Relaxed crystal structures

Li2BeGeSe4 (I-4), relaxed in r2SCAN:
{"group": "I-4", "cell": {"a": 5.821, "c": 10.22}, "sites": [["Li", "2a", 0, 0, 0], ["Li", "2c", 0, 0.5, 0.25], ["Be", "2b", 0, 0, 0.5], ["Ge", "2d", 0, 0.5, 0.75], ["Se", "8g", 0.2148, 0.2436, 0.6176]]}
